Relaxed structures: Fm-3m BaSe(100) on P-4m2 AlGaAs2(112) [zincblende (110)]

6 cells of BaSe(100) on 3 of AlGaAs2(112), with [011] along [20-1]; the film is strained by +4.9% and −1.2% in the plane and −0.4% along its normal. The learned potential PET-MAD placed the film on the substrate, for up to three pairs of terminations. DFT then relaxed up to 6 Å on each side of the interface, with the rest of the substrate held and the rest of the film rigid, and the same atoms of each slab alone.

The interface (33 Al, 66 As, 36 Ba, 33 Ga and 36 Se atoms), relaxed in r2SCAN+rVV10:
204
Lattice="5.6511 8.0066 0 -11.3021 8.0066 0 0 0 53.76" pbc="T T F"
As -1.607 1.961 6.986
As -7.23 5.956 6.995
As -1.579 5.956 6.995
As 4.072 5.956 6.995
As -7.258 9.968 6.986
As -1.607 9.968 6.986
Ga -0.419 3.949 7.672
Al -6.07 7.971 7.66
Al -0.419 7.971 7.66
Al 5.232 7.971 7.66
Ga -6.07 11.956 7.672
Ga -0.419 11.956 7.672
Al -2.811 5.964 9.12
Al 2.84 5.964 9.12
Ga -8.463 9.955 9.145
Ga -2.812 9.955 9.145
Ga 2.84 9.955 9.145
Al -2.811 13.971 9.12
As -4.227 3.96 9.244
As 1.424 3.96 9.244
As -9.885 7.957 9.23
As -4.234 7.957 9.23
As 1.417 7.957 9.23
As -4.227 11.967 9.244
As -1.431 1.963 11.212
Al -0.01 3.962 11.24
As -7.097 5.951 11.193
As -1.446 5.951 11.193
Ga -5.672 7.954 11.238
Ga -0.021 7.954 11.238
As -7.082 9.97 11.212
As -1.431 9.97 11.212
Al -5.661 11.969 11.24
Al -0.01 11.969 11.24
As -7.097 13.958 11.193
Ga -5.672 15.961 11.238
As -4.238 3.95 13.219
As 1.413 3.95 13.219
Ga -2.826 5.953 13.221
Ga 2.825 5.953 13.221
As -9.889 7.957 13.223
As -4.238 7.957 13.223
As 1.413 7.957 13.223
Al -8.477 9.957 13.221
Al -2.826 9.957 13.221
Al 2.826 9.957 13.221
As -4.238 11.956 13.219
Ga -2.825 13.96 13.221
As -1.413 1.955 15.22
Ga 0 3.959 15.222
As -7.064 5.963 15.225
As -1.413 5.963 15.225
Al -5.651 7.962 15.222
Al 0 7.962 15.222
As -7.064 9.962 15.22
As -1.413 9.962 15.22
Ga -5.651 11.966 15.222
Ga 0 11.966 15.222
As -7.064 13.969 15.225
Al -5.651 15.969 15.222
As -4.238 3.969 17.226
As 1.413 3.969 17.226
Al -2.826 5.968 17.224
Al 2.826 5.968 17.224
As -9.889 7.968 17.222
As -4.238 7.968 17.222
As 1.413 7.968 17.222
Ga -8.477 9.971 17.224
Ga -2.825 9.971 17.224
Ga 2.826 9.971 17.224
As -4.238 11.975 17.226
Al -2.825 13.975 17.224
As -1.413 1.974 19.228
Al 0 3.974 19.226
As -7.064 5.973 19.224
As -1.413 5.973 19.224
Ga -5.651 7.977 19.226
Ga 0 7.977 19.226
As -7.064 9.981 19.228
As -1.413 9.981 19.228
Al -5.651 11.98 19.226
Al 0 11.98 19.226
As -7.064 13.98 19.224
Ga -5.651 15.984 19.226
As -4.238 3.979 21.225
As 1.413 3.979 21.225
Ga -2.826 5.983 21.227
Ga 2.825 5.983 21.227
As -9.889 7.987 21.229
As -4.238 7.987 21.229
As 1.413 7.987 21.229
Al -8.477 9.986 21.227
Al -2.825 9.986 21.227
Al 2.826 9.986 21.227
As -4.238 11.986 21.225
Ga -2.826 13.989 21.227
As -1.401 1.977 23.212
As -7.081 5.995 23.228
As -1.435 5.955 23.248
Al -5.664 7.993 23.205
Al -0.024 7.95 23.186
As -7.08 9.995 23.239
As -1.402 9.977 23.194
Ga -5.659 11.995 23.244
Ga -0.014 11.998 23.19
Al -5.657 15.978 23.216
Ga 0.034 3.972 23.299
As 4.201 5.974 23.26
As -4.212 3.962 25.192
As 1.431 7.937 25.151
As -9.848 8.037 25.215
As -4.202 7.989 25.189
Ga 2.818 9.942 25.196
Ga -2.797 10.021 25.206
Al -2.859 13.98 25.23
Al 2.83 5.905 25.325
Al -2.794 5.969 25.306
Ga -8.407 10.079 25.321
As -4.239 11.985 25.255
As 1.339 3.957 25.427
Ga -0.393 7.997 26.703
Ga 5.186 7.952 26.673
Al -0.45 11.956 26.666
Ga -6.029 8.032 26.762
As -1.7 1.891 27.341
As -7.213 6.004 27.303
Al -5.603 12.046 27.309
Al -0.247 3.862 27.42
As 4.141 5.934 27.382
As -1.544 5.999 27.4
As -1.63 9.967 27.379
As -7.115 10.06 27.42
Se -4.681 12.324 29.629
Se 0.19 3.396 29.854
Ba -10.866 7.835 30.205
Ba -3.388 2.457 30.345
Ba -4.212 9.021 30.284
Ba -7.956 11.868 30.265
Ba -7.041 5.165 30.477
Se -3.853 5.766 30.506
Ba -0.469 6.628 30.485
Se 2.786 7.235 30.571
Se -7.617 8.402 30.585
Se -0.91 9.843 30.652
Se -10.854 7.827 33.54
Se -4.25 9.223 33.606
Se -8.003 11.849 33.608
Se -3.229 2.53 33.661
Ba 0.009 3.173 33.66
Se -7.155 5.142 33.726
Ba -3.8 5.83 33.681
Se -0.501 6.442 33.713
Ba 2.817 7.189 33.687
Ba -7.548 8.504 33.681
Ba -4.738 12.494 33.696
Ba -0.944 9.836 33.751
Ba -3.312 2.498 36.962
Se -0.015 3.165 36.962
Ba -7.079 5.167 36.962
Se -3.783 5.834 36.962
Ba -0.486 6.501 36.962
Se 2.81 7.169 36.962
Ba -10.847 7.836 36.962
Se -7.55 8.503 36.962
Ba -4.254 9.17 36.962
Se -0.957 9.838 36.962
Ba -8.021 11.839 36.962
Se -4.725 12.506 36.962
Se -3.312 2.498 40.252
Ba -0.015 3.165 40.252
Se -7.079 5.167 40.252
Ba -3.783 5.834 40.252
Se -0.486 6.501 40.252
Ba 2.81 7.169 40.252
Se -10.847 7.836 40.252
Ba -7.55 8.503 40.252
Se -4.254 9.17 40.252
Ba -0.957 9.838 40.252
Se -8.021 11.839 40.252
Ba -4.725 12.506 40.252
Se -0.018 3.166 43.546
Se -3.785 5.835 43.546
Se 2.808 7.169 43.546
Se -7.553 8.504 43.546
Se -0.96 9.838 43.546
Se -4.727 12.507 43.546
Ba -3.31 2.501 43.553
Ba -7.077 5.17 43.553
Ba -0.484 6.504 43.553
Ba -10.844 7.839 43.553
Ba -4.251 9.173 43.553
Ba -8.019 11.842 43.553
Se -3.314 2.497 46.781
Ba -0.017 3.164 46.754
Se -7.082 5.166 46.781
Ba -3.784 5.833 46.754
Se -0.489 6.501 46.781
Ba 2.809 7.168 46.754
Se -10.849 7.835 46.781
Ba -7.552 8.502 46.754
Se -4.256 9.169 46.781
Ba -0.959 9.837 46.754
Se -8.024 11.838 46.781
Ba -4.726 12.505 46.754

The strained slab of Fm-3m BaSe(100) alone (36 Ba and 36 Se atoms), relaxed in r2SCAN+rVV10:
72
Lattice="5.6511 8.0066 0 -11.3021 8.0066 0 0 0 30.24" pbc="T T F"
Se -0.021 3.171 6.942
Se -3.788 5.84 6.942
Se 2.806 7.176 6.942
Se -7.555 8.511 6.943
Se -0.963 9.844 6.944
Se -4.728 12.514 6.943
Ba -3.312 2.504 6.97
Ba -7.085 5.166 6.973
Ba -0.49 6.507 6.971
Ba -10.848 7.841 6.969
Ba -4.259 9.174 6.972
Ba -8.024 11.844 6.972
Se -3.316 2.505 10.183
Ba -0.019 3.171 10.176
Se -7.084 5.173 10.183
Ba -3.787 5.84 10.176
Se -0.491 6.508 10.182
Ba 2.806 7.176 10.174
Se -10.852 7.842 10.183
Ba -7.556 8.508 10.175
Se -4.26 9.177 10.183
Ba -0.96 9.843 10.175
Se -8.027 11.846 10.182
Ba -4.731 12.512 10.177
Ba -3.315 2.504 13.48
Se -0.019 3.171 13.48
Ba -7.083 5.173 13.48
Se -3.786 5.84 13.48
Ba -0.49 6.507 13.48
Se 2.807 7.174 13.48
Ba -10.85 7.841 13.48
Se -7.554 8.508 13.48
Ba -4.257 9.176 13.48
Se -0.961 9.843 13.48
Ba -8.025 11.845 13.48
Se -4.728 12.512 13.48
Se -3.315 2.504 16.77
Ba -0.019 3.171 16.77
Se -7.083 5.173 16.77
Ba -3.786 5.84 16.77
Se -0.49 6.507 16.77
Ba 2.807 7.174 16.77
Se -10.85 7.841 16.77
Ba -7.554 8.508 16.77
Se -4.257 9.176 16.77
Ba -0.961 9.843 16.77
Se -8.025 11.845 16.77
Ba -4.728 12.512 16.77
Ba -3.313 2.507 20.07
Se -0.022 3.171 20.064
Ba -7.08 5.176 20.07
Se -3.789 5.84 20.064
Ba -0.488 6.51 20.07
Se 2.804 7.174 20.064
Ba -10.848 7.844 20.07
Se -7.556 8.509 20.064
Ba -4.255 9.179 20.07
Se -0.963 9.843 20.064
Ba -8.022 11.848 20.07
Se -4.731 12.512 20.064
Se -3.318 2.503 23.298
Ba -0.02 3.17 23.272
Se -7.085 5.172 23.298
Ba -3.788 5.839 23.272
Se -0.492 6.506 23.298
Ba 2.805 7.173 23.272
Se -10.853 7.841 23.298
Ba -7.555 8.508 23.272
Se -4.26 9.175 23.298
Ba -0.962 9.842 23.272
Se -8.027 11.844 23.298
Ba -4.73 12.511 23.272
